Relaxed structures: Pm-3m BaZrO3(100) on P42/ncm AuBr(001)

1 cell of BaZrO3(100) on 1 of AuBr(001), with [001] along [100]; the film is strained by −0.3% and −0.3% in the plane and +0.3% along its normal. The learned potential PET-MAD placed the film on the substrate, for up to three pairs of terminations. DFT then relaxed up to 6 Å on each side of the interface, with the rest of the substrate held and the rest of the film rigid, and the same atoms of each slab alone.

The interface (6 Au, 5 Ba, 6 Br, 15 O and 5 Zr atoms), relaxed in r2SCAN+rVV10:
37
Lattice="4.1836 0 0 0 4.1836 0 0 0 51.2" pbc="T T F"
Br 0.002 2.089 6.533
Au 1.048 1.041 8.526
Au 3.141 3.131 8.528
Br 2.095 4.176 10.512
Br 0 2.092 12.815
Au 3.138 1.046 14.801
Au 1.046 3.138 14.801
Br 2.092 0 16.787
Br 0.061 2.071 19.098
Au 3.213 3.204 21.042
Au 1.177 1.052 21.076
Br 2.317 0.14 23.109
O 3.165 0.017 25.827
Ba 0.972 2.167 25.915
O 1.025 0.043 27.892
Zr 3.106 0.05 27.87
O 3.115 2.135 27.891
O 3.126 0.04 30.01
Ba 1.024 2.137 30.027
O 1.03 0.042 32.102
Zr 3.122 0.042 32.102
O 3.122 2.134 32.102
O 3.122 0.042 34.207
Ba 1.03 2.134 34.207
O 1.03 0.042 36.312
Zr 3.122 0.042 36.312
O 3.122 2.134 36.312
O 3.122 0.042 38.416
Ba 1.03 2.134 38.416
O 1.031 0.041 40.504
Zr 3.119 0.041 40.495
O 3.126 2.133 40.502
O 3.125 0.04 42.617
Ba 1.028 2.132 42.69
O 1.033 0.038 44.631
Zr 3.119 0.041 44.603
O 3.127 2.131 44.63

The strained slab of Pm-3m BaZrO3(100) alone (5 Ba, 15 O and 5 Zr atoms), relaxed in r2SCAN+rVV10:
25
Lattice="4.1836 0 0 0 4.1836 0 0 0 32" pbc="T T F"
O 3.184 0.039 6.593
Ba 1.094 2.132 6.737
Zr 3.185 0.04 8.638
O 1.093 0.037 8.666
O 3.185 2.131 8.667
O 3.185 0.04 10.785
Ba 1.093 2.133 10.813
O 1.093 0.041 12.88
Zr 3.185 0.041 12.88
O 3.185 2.132 12.88
O 3.185 0.041 14.985
Ba 1.093 2.132 14.985
O 1.093 0.041 17.089
Zr 3.185 0.041 17.089
O 3.185 2.132 17.089
O 3.185 0.041 19.194
Ba 1.093 2.132 19.194
O 1.095 0.039 21.281
Zr 3.183 0.039 21.272
O 3.189 2.132 21.279
O 3.188 0.039 23.394
Ba 1.091 2.131 23.467
O 1.097 0.036 25.409
Zr 3.182 0.039 25.38
O 3.19 2.129 25.408

The interface (6 Au, 5 Ba, 6 Br, 15 O and 5 Zr atoms), relaxed in r2SCAN+rVV10:
37
Lattice="4.1836 0 0 0 4.1836 0 0 0 51.84" pbc="T T F"
Br 0.002 2.089 6.809
Au 1.048 1.041 8.802
Au 3.141 3.131 8.804
Br 2.095 4.176 10.788
Br 0 2.092 13.09
Au 3.138 1.046 15.076
Au 1.046 3.138 15.076
Br 2.092 0 17.062
Br 0.058 2.167 19.39
Au 1.211 1.22 21.37
Au 3.292 3.321 21.37
Br 2.445 0.373 23.358
O 1.432 1.483 26.179
Zr 1.421 3.56 26.188
O 3.528 3.571 26.183
Ba 3.522 1.478 28.112
O 1.437 3.576 28.18
O 1.439 1.485 30.3
Zr 1.437 3.576 30.303
O 3.53 3.579 30.3
Ba 3.53 1.486 32.385
O 1.438 3.578 32.385
O 1.438 1.486 34.49
Zr 1.438 3.578 34.49
O 3.53 3.578 34.49
Ba 3.53 1.486 36.594
O 1.438 3.578 36.594
O 1.438 1.486 38.699
Zr 1.438 3.578 38.699
O 3.53 3.578 38.699
Ba 3.53 1.486 40.767
O 1.438 3.576 40.79
O 1.436 1.484 42.918
Zr 1.439 3.577 42.943
O 3.529 3.571 42.918
Ba 3.537 1.488 44.842
O 1.429 3.572 44.988

The strained slab of Pm-3m BaZrO3(100) alone (5 Ba, 15 O and 5 Zr atoms), relaxed in r2SCAN+rVV10:
25
Lattice="4.1836 0 0 0 4.1836 0 0 0 32" pbc="T T F"
O 1.5 1.552 6.592
Zr 1.496 3.645 6.621
O 3.591 3.642 6.591
Ba 3.589 1.554 8.533
O 1.499 3.644 8.606
O 1.498 1.554 10.72
Zr 1.496 3.646 10.728
O 3.59 3.643 10.719
Ba 3.589 1.555 12.806
O 1.497 3.647 12.806
O 1.497 1.555 14.911
Zr 1.497 3.647 14.911
O 3.589 3.647 14.911
Ba 3.589 1.555 17.015
O 1.497 3.647 17.015
O 1.497 1.555 19.12
Zr 1.497 3.647 19.12
O 3.589 3.647 19.12
Ba 3.589 1.554 21.188
O 1.497 3.645 21.211
O 1.495 1.552 23.339
O 3.588 3.64 23.339
Zr 1.498 3.646 23.365
Ba 3.596 1.557 25.264
O 1.488 3.641 25.409
